Relaxed crystal structures

Mg24IrN15 (R-3), relaxed in HSEsol:
{"group": "R-3", "cell": {"a": 14.197, "c": 8.598}, "sites": [["Ir", "3a", 0, 0, 0], ["Mg", "18f", 0.1902, 0.34, 0.5726], ["Mg", "18f", 0.7262, -0.0037, 0.2702], ["Mg", "18f", 0.2367, 0.7304, 0.2776], ["Mg", "18f", 0.1784, 0.082, 0.1221], ["N", "9e", 0.5, 0, 0], ["N", "18f", 0.8939, 0.0741, 0.3592], ["N", "18f", 0.0951, 0.4228, 0.642]]}

Mg24PN15 (R-3), relaxed in r2SCANh:
{"group": "R-3", "cell": {"a": 14.249, "c": 8.624}, "sites": [["P", "3a", 0, 0, 0], ["Mg", "18f", 0.1899, 0.3394, 0.5739], ["Mg", "18f", 0.7266, 0.9967, 0.2689], ["Mg", "18f", 0.236, 0.7308, 0.2755], ["Mg", "18f", 0.1761, 0.0815, 0.1203], ["N", "9e", 0.5, 0, 0], ["N", "18f", 0.8946, 0.0739, 0.3579], ["N", "18f", 0.0959, 0.423, 0.6433]]}
